Relaxed structures from a DFT study of W(CO)6 adsorbed on hydroxylated monoclinic ZrO2(-111), with 4.5 bridging OH per nm²

They can include metastable forms and reference structures, such as a clean host or a free molecule. Learned potentials proposed many of the starting structures, and made any amorphous part.

A slab (C6H12O84WZr36), relaxed in r2SCAN+rVV10 with the first 45 atoms held:
139
Lattice="11.9703 0 0 -4.9808 11.1149 0 0 0 31" pbc="T T F"
H 0.136 2.003 5.001
H 6.455 5.707 5.001
H 0.808 9.414 5
H 7.439 2.711 5.131
H 1.79 6.416 5.131
H -3.862 10.115 5.135
O -0.314 2.757 5.399
O 6.005 6.461 5.4
O 0.357 10.167 5.4
O 7.946 3.331 5.665
O 2.297 7.037 5.664
O -3.355 10.739 5.665
O 10.665 0.424 6.316
O 5.014 4.129 6.315
O -0.636 7.834 6.316
O 4.149 0.677 6.63
O 8.146 0.699 6.563
Zr 9.684 2.355 6.648
O -1.501 4.382 6.631
O 2.496 4.404 6.561
Zr 4.033 6.059 6.648
O -3.155 8.109 6.562
O 4.819 8.087 6.63
Zr -1.617 9.764 6.647
Zr 3.741 2.632 7.046
Zr -1.91 6.337 7.046
Zr 4.411 10.042 7.046
Zr 6.226 0.108 7.101
Zr 0.575 3.813 7.1
Zr 6.894 7.518 7.101
O 1.75 2.014 7.175
O 8.07 5.719 7.178
O 2.42 9.424 7.178
Zr 0.501 0.4 7.405
Zr 6.821 4.106 7.405
Zr 1.17 7.811 7.405
O 5.89 2.14 7.743
O 0.24 5.845 7.743
O 6.559 9.55 7.743
O -0.659 2.231 8.026
O 5.661 5.936 8.027
O 0.011 9.641 8.027
O 8.57 3.07 8.241
O 2.919 6.775 8.241
O -2.731 10.48 8.24
O 3.797 3.014 8.99
O -1.854 6.718 8.987
O 4.469 10.424 8.987
O 6.684 0.197 9.318
O 1.038 3.899 9.319
O 7.355 7.606 9.317
O 0.243 0.316 9.546
O 6.561 4.021 9.546
O 0.91 7.723 9.546
Zr -0.087 5.734 9.843
Zr 6.232 9.441 9.845
Zr 5.557 2.034 9.851
O 4.245 0.464 10.012
O -1.403 4.168 10.01
O 4.916 7.874 10.01
Zr -0.282 2.342 10.171
Zr 6.036 6.046 10.171
Zr 0.387 9.75 10.167
Zr 8.62 3.558 10.26
Zr 2.969 7.262 10.26
Zr -2.682 10.967 10.262
O 9.744 1.727 10.419
O 4.093 5.432 10.423
O -1.56 9.136 10.418
Zr 8.425 0.161 10.581
Zr 2.781 3.861 10.593
Zr -2.876 7.57 10.584
O 1.776 1.876 10.89
O 8.095 5.581 10.883
O 2.448 9.285 10.878
O 7.305 1.996 11.107
O 1.653 5.698 11.111
O -3.999 9.405 11.112
O -1.114 6.583 11.438
O 5.213 10.294 11.44
O 4.539 2.883 11.453
O -0.227 2.834 12.199
O 6.095 6.55 12.198
O 0.442 10.239 12.191
O 8.998 3.662 12.392
O 3.346 7.371 12.396
O -2.306 11.07 12.396
O 8.098 0.048 12.682
O 2.448 3.755 12.701
O -3.205 7.457 12.691
Zr 1.527 1.782 13.029
Zr 7.848 5.482 13.02
Zr 2.195 9.192 13.014
O 6.587 3.883 13.237
O 0.933 7.591 13.24
O 0.27 0.179 13.267
Zr 7.76 2.083 13.317
Zr 2.107 5.793 13.318
Zr -3.533 9.495 13.328
Zr 4.602 3.266 13.408
Zr -1.053 6.964 13.376
Zr 5.27 10.672 13.378
O 5.845 1.471 13.827
O 9.835 1.515 13.8
Zr -1.354 3.539 13.788
O 4.18 5.241 13.804
Zr 4.971 7.258 13.782
O -1.461 8.924 13.795
Zr -0.678 10.951 13.78
O 0.188 5.199 13.86
O 6.514 8.898 13.86
O 3.323 1.757 14.12
O -2.33 5.466 14.118
O 3.991 9.176 14.109
O 0.391 2.574 14.77
O 6.713 6.252 14.77
O 1.065 9.968 14.764
O 8.632 3.139 15.027
O 2.947 6.849 15.036
O -2.65 10.544 15.034
H 0.883 3.225 15.282
H 7.219 6.908 15.263
H 1.58 10.605 15.271
H 1.875 0.182 15.427
H 8.178 3.898 15.412
H 2.472 7.609 15.395
O 5.18 3.476 15.939
C 4.906 4.133 16.842
O 5.156 7.878 16.803
O 1.404 5.091 17.151
C 4.827 6.943 17.376
C 2.446 5.201 17.607
W 4.33 5.259 18.421
C 6.232 5.229 19.184
C 3.9 3.562 19.489
O 7.297 5.199 19.594
C 3.656 6.421 19.982
O 3.673 2.614 20.085
O 3.273 7.069 20.84

A slab (C6H12O84WZr36), relaxed in r2SCAN+rVV10 with the first 45 atoms held:
139
Lattice="11.9703 0 0 -4.9808 11.1149 0 0 0 31" pbc="T T F"
H 0.136 2.003 5.001
H 6.455 5.707 5.001
H 0.808 9.414 5
H 7.439 2.711 5.131
H 1.79 6.416 5.131
H -3.862 10.115 5.135
O -0.314 2.757 5.399
O 6.005 6.461 5.4
O 0.357 10.167 5.4
O 7.946 3.331 5.665
O 2.297 7.037 5.664
O -3.355 10.739 5.665
O 10.665 0.424 6.316
O 5.014 4.129 6.315
O -0.636 7.834 6.316
O 4.149 0.677 6.63
O 8.146 0.699 6.563
Zr 9.684 2.355 6.648
O -1.501 4.382 6.631
O 2.496 4.404 6.561
Zr 4.033 6.059 6.648
O -3.155 8.109 6.562
O 4.819 8.087 6.63
Zr -1.617 9.764 6.647
Zr 3.741 2.632 7.046
Zr -1.91 6.337 7.046
Zr 4.411 10.042 7.046
Zr 6.226 0.108 7.101
Zr 0.575 3.813 7.1
Zr 6.894 7.518 7.101
O 1.75 2.014 7.175
O 8.07 5.719 7.178
O 2.42 9.424 7.178
Zr 0.501 0.4 7.405
Zr 6.821 4.106 7.405
Zr 1.17 7.811 7.405
O 5.89 2.14 7.743
O 0.24 5.845 7.743
O 6.559 9.55 7.743
O -0.659 2.231 8.026
O 5.661 5.936 8.027
O 0.011 9.641 8.027
O 8.57 3.07 8.241
O 2.919 6.775 8.241
O -2.731 10.48 8.24
O 3.791 3.008 8.987
O -1.852 6.722 8.982
O 4.459 10.425 8.983
O 6.688 0.193 9.32
O 1.026 3.892 9.304
O 7.351 7.589 9.326
O 0.244 0.32 9.536
O 6.562 4.016 9.553
O 0.923 7.739 9.554
Zr -0.091 5.734 9.833
Zr 6.224 9.44 9.839
Zr 5.569 2.028 9.851
O 4.243 0.471 10.013
O -1.409 4.172 10.037
O 4.922 7.862 10.035
Zr -0.28 2.335 10.141
Zr 6.033 6.036 10.196
Zr 0.395 9.761 10.172
Zr 8.608 3.536 10.29
Zr 2.972 7.263 10.274
Zr -2.681 10.972 10.254
O 9.747 1.731 10.407
O 4.083 5.426 10.409
O -1.556 9.142 10.429
Zr 8.446 0.172 10.606
Zr 2.769 3.861 10.572
Zr -2.883 7.572 10.57
O 1.762 1.878 10.894
O 8.101 5.555 10.915
O 2.464 9.307 10.926
O 7.281 1.98 11.131
O 1.64 5.688 11.089
O -3.997 9.418 11.095
O 4.531 2.907 11.44
O -1.116 6.589 11.42
O 5.22 10.293 11.402
O -0.245 2.816 12.182
O 6.071 6.45 12.247
O 0.458 10.283 12.185
O 3.34 7.307 12.398
O -2.335 11.088 12.398
O 8.992 3.575 12.459
O 8.291 0.17 12.747
O 2.417 3.754 12.688
O -3.208 7.48 12.659
Zr 1.498 1.774 13.04
Zr 2.157 9.193 13.039
Zr 7.826 5.462 13.055
O 0.931 7.617 13.212
O 0.239 0.169 13.279
Zr 2.133 5.801 13.302
Zr -1.072 7.042 13.335
Zr -3.522 9.492 13.305
Zr 4.542 3.255 13.382
O 6.579 3.833 13.386
Zr 5.332 10.466 13.403
Zr 7.643 2.036 13.485
Zr -1.229 3.777 13.686
O -1.464 8.966 13.744
O 5.721 1.477 13.76
O 4.158 5.202 13.844
O 0.174 5.264 13.78
O 6.515 8.828 13.766
Zr -0.703 10.969 13.797
Zr 4.949 7.171 13.901
O 3.267 1.774 14.136
O -2.327 5.561 14.081
O 3.967 9.075 14.055
O 0.208 2.56 14.723
O 6.744 6.228 14.734
O 1.037 10.012 14.726
O 9.095 3.018 14.841
O 2.885 6.804 15.029
O -2.661 10.517 15.025
O 9.955 0.498 15.088
H 1.58 10.656 15.223
H -0.098 1.868 15.324
O 7.808 0.836 15.419
H 1.874 0.079 15.547
H 2.429 7.535 15.462
H 7.127 6.548 15.553
H 9.134 2.697 15.745
C 8.904 0.342 15.873
O 5.226 7.875 16.293
C 4.862 8.818 16.883
O 0.214 0.462 17.382
C 11.131 0.059 17.623
O 1.294 9.296 17.819
C 2.355 9.733 17.832
W 4.264 10.461 17.831
C 8.594 1.125 18.648
O 8.227 2.134 19.044
C 4.634 9.655 19.656
O 4.848 9.201 20.688

A slab (C6H12O84WZr36), relaxed in r2SCAN+rVV10 with the first 45 atoms held:
139
Lattice="11.9703 0 0 -4.9808 11.1149 0 0 0 31" pbc="T T F"
H 0.136 2.003 5.001
H 6.455 5.707 5.001
H 0.808 9.414 5
H 7.439 2.711 5.131
H 1.79 6.416 5.131
H -3.862 10.115 5.135
O -0.314 2.757 5.399
O 6.005 6.461 5.4
O 0.357 10.167 5.4
O 7.946 3.331 5.665
O 2.297 7.037 5.664
O -3.355 10.739 5.665
O 10.665 0.424 6.316
O 5.014 4.129 6.315
O -0.636 7.834 6.316
O 4.149 0.677 6.63
O 8.146 0.699 6.563
Zr 9.684 2.355 6.648
O -1.501 4.382 6.631
O 2.496 4.404 6.561
Zr 4.033 6.059 6.648
O -3.155 8.109 6.562
O 4.819 8.087 6.63
Zr -1.617 9.764 6.647
Zr 3.741 2.632 7.046
Zr -1.91 6.337 7.046
Zr 4.411 10.042 7.046
Zr 6.226 0.108 7.101
Zr 0.575 3.813 7.1
Zr 6.894 7.518 7.101
O 1.75 2.014 7.175
O 8.07 5.719 7.178
O 2.42 9.424 7.178
Zr 0.501 0.4 7.405
Zr 6.821 4.106 7.405
Zr 1.17 7.811 7.405
O 5.89 2.14 7.743
O 0.24 5.845 7.743
O 6.559 9.55 7.743
O -0.659 2.231 8.026
O 5.661 5.936 8.027
O 0.011 9.641 8.027
O 8.57 3.07 8.241
O 2.919 6.775 8.241
O -2.731 10.48 8.24
O 3.79 3.011 8.981
O -1.859 6.702 8.996
O 4.47 10.432 8.991
O 6.682 0.18 9.306
O 1.028 3.903 9.308
O 7.357 7.597 9.332
O 0.242 0.312 9.541
O 6.567 4.026 9.541
O 0.913 7.725 9.546
Zr 5.566 2.025 9.838
Zr -0.095 5.734 9.847
Zr 6.222 9.447 9.864
O 4.251 0.463 10.04
O -1.408 4.166 10.047
O 4.918 7.881 10.025
Zr -0.271 2.331 10.136
Zr 6.042 6.041 10.17
Zr 0.392 9.744 10.169
Zr 8.609 3.537 10.286
Zr 2.969 7.267 10.258
Zr -2.677 10.954 10.254
O 9.757 1.732 10.443
O 4.084 5.446 10.399
O -1.567 9.125 10.402
Zr 8.428 0.166 10.588
Zr 2.777 3.876 10.573
Zr -2.877 7.559 10.602
O 1.79 1.868 10.864
O 8.101 5.551 10.92
O 2.458 9.294 10.89
O 7.291 1.983 11.072
O 1.65 5.703 11.113
O -3.996 9.402 11.117
O 4.566 2.957 11.409
O -1.096 6.597 11.457
O 5.218 10.326 11.461
O -0.178 2.862 12.157
O 6.089 6.496 12.194
O 0.424 10.158 12.193
O 3.335 7.365 12.393
O -2.311 11.062 12.394
O 8.914 3.612 12.495
O 8.126 0.068 12.701
O 2.45 3.744 12.674
O -3.217 7.441 12.703
Zr 1.559 1.758 13.009
Zr 2.179 9.188 13.031
Zr 7.824 5.47 13.063
O 0.251 0.196 13.254
Zr 2.151 5.795 13.328
O 0.947 7.581 13.331
Zr -3.563 9.481 13.329
Zr 7.713 2.011 13.435
Zr 4.576 3.241 13.357
Zr -1.055 6.96 13.4
Zr 5.25 10.722 13.426
O 6.6 3.85 13.548
O 5.693 1.42 13.588
Zr -1.232 3.565 13.69
O 6.473 8.899 13.748
O 4.182 5.218 13.794
Zr 4.973 7.284 13.772
O -1.477 8.904 13.809
Zr -0.695 10.941 13.775
O 9.831 1.652 13.937
O 0.223 5.185 13.862
O -2.316 5.413 14.085
O 3.983 9.194 14.102
O 3.291 1.779 14.153
O 0.454 2.551 14.742
O 6.671 6.329 14.776
O 1.094 10.061 14.758
O 3.054 6.861 15.04
O -2.681 10.549 15.021
H 0.984 3.194 15.226
H 1.647 10.738 15.179
H 6.405 5.562 15.296
H 1.857 0.202 15.401
H 2.605 7.62 15.431
O 7.676 1.745 15.468
H 6.807 1.862 15.865
O 5.705 10.707 15.927
O 10.154 3.695 16.206
C 10.575 0.245 16.866
C 10.192 2.917 17.052
O 1.57 1.991 18.306
C 0.446 1.804 18.387
O 7.236 0.973 18.462
C 8.361 1.157 18.454
W 10.395 1.479 18.454
C 5.694 11.034 19.774
C 10.191 2.834 19.994
O 5.86 10.158 20.485
O 10.074 3.599 20.832

A slab (C6H12O84WZr36), relaxed in r2SCAN+rVV10 with the first 45 atoms held:
139
Lattice="11.9703 0 0 -4.9808 11.1149 0 0 0 31" pbc="T T F"
H 0.136 2.003 5.001
H 6.455 5.707 5.001
H 0.808 9.414 5
H 7.439 2.711 5.131
H 1.79 6.416 5.131
H -3.862 10.115 5.135
O -0.314 2.757 5.399
O 6.005 6.461 5.4
O 0.357 10.167 5.4
O 7.946 3.331 5.665
O 2.297 7.037 5.664
O -3.355 10.739 5.665
O 10.665 0.424 6.316
O 5.014 4.129 6.315
O -0.636 7.834 6.316
O 4.149 0.677 6.63
O 8.146 0.699 6.563
Zr 9.684 2.355 6.648
O -1.501 4.382 6.631
O 2.496 4.404 6.561
Zr 4.033 6.059 6.648
O -3.155 8.109 6.562
O 4.819 8.087 6.63
Zr -1.617 9.764 6.647
Zr 3.741 2.632 7.046
Zr -1.91 6.337 7.046
Zr 4.411 10.042 7.046
Zr 6.226 0.108 7.101
Zr 0.575 3.813 7.1
Zr 6.894 7.518 7.101
O 1.75 2.014 7.175
O 8.07 5.719 7.178
O 2.42 9.424 7.178
Zr 0.501 0.4 7.405
Zr 6.821 4.106 7.405
Zr 1.17 7.811 7.405
O 5.89 2.14 7.743
O 0.24 5.845 7.743
O 6.559 9.55 7.743
O -0.659 2.231 8.026
O 5.661 5.936 8.027
O 0.011 9.641 8.027
O 8.57 3.07 8.241
O 2.919 6.775 8.241
O -2.731 10.48 8.24
O 3.797 3.013 8.987
O -1.851 6.718 8.987
O 4.466 10.424 8.99
O 6.688 0.195 9.32
O 1.035 3.901 9.317
O 7.353 7.606 9.318
O 0.241 0.316 9.545
O 6.561 4.018 9.546
O 0.913 7.726 9.546
Zr 5.563 2.029 9.843
Zr -0.087 5.736 9.844
Zr 6.227 9.444 9.851
O 4.247 0.463 10.01
O -1.404 4.169 10.01
O 4.915 7.874 10.012
Zr -0.284 2.341 10.17
Zr 6.037 6.045 10.167
Zr 0.388 9.751 10.171
Zr 8.62 3.556 10.26
Zr 2.969 7.262 10.263
Zr -2.681 10.967 10.259
O 9.743 1.727 10.423
O 4.091 5.431 10.418
O -1.557 9.136 10.418
Zr 8.431 0.155 10.593
Zr 2.774 3.865 10.584
Zr -2.875 7.57 10.581
O 1.775 1.876 10.883
O 8.099 5.58 10.878
O 2.446 9.286 10.891
O 7.304 1.993 11.111
O 1.652 5.7 11.113
O -3.995 9.406 11.106
O 4.535 2.878 11.438
O -1.107 6.588 11.439
O 5.209 10.292 11.452
O -0.226 2.844 12.198
O 6.093 6.533 12.191
O 0.443 10.244 12.2
O 8.996 3.664 12.396
O 3.345 7.366 12.397
O -2.301 11.072 12.392
O 8.099 0.05 12.701
O 2.445 3.752 12.69
O -3.203 7.457 12.682
Zr 1.528 1.777 13.02
Zr 7.846 5.486 13.014
Zr 2.197 9.193 13.03
O 0.267 0.177 13.233
O 6.583 3.885 13.24
Zr 7.756 2.087 13.319
Zr 2.118 5.79 13.328
O 0.94 7.588 13.266
Zr -3.54 9.492 13.315
Zr 4.596 3.259 13.375
Zr -1.049 6.966 13.378
Zr 5.273 10.675 13.407
O 9.83 1.534 13.81
Zr -1.349 3.551 13.783
O 4.189 5.219 13.795
Zr 4.973 7.247 13.78
O -1.466 8.924 13.799
O 6.514 8.879 13.822
Zr -0.684 10.949 13.788
O 5.836 1.494 13.856
O 0.195 5.193 13.862
O 3.32 1.761 14.119
O -2.328 5.47 14.109
O 3.994 9.169 14.123
O 0.392 2.547 14.771
O 6.716 6.263 14.764
O 1.06 9.982 14.769
O 8.595 3.147 15.036
O 3.001 6.84 15.034
O -2.67 10.548 15.027
H 0.898 3.203 15.264
H 7.231 6.899 15.271
H 1.549 10.627 15.292
H 1.857 0.192 15.411
H 8.121 3.908 15.394
H 2.545 7.592 15.428
O 5.917 10.874 15.93
C 10.599 0.4 16.836
O -1.189 4.143 16.84
O 7.086 1.223 17.026
C 10.446 3.199 17.395
C 8.104 1.376 17.524
W 9.951 1.493 18.409
C -0.147 1.506 19.245
C 4.558 10.885 19.441
O 0.902 1.499 19.696
C 9.176 2.617 19.952
O 4.344 9.921 20.015
O 8.732 3.241 20.798
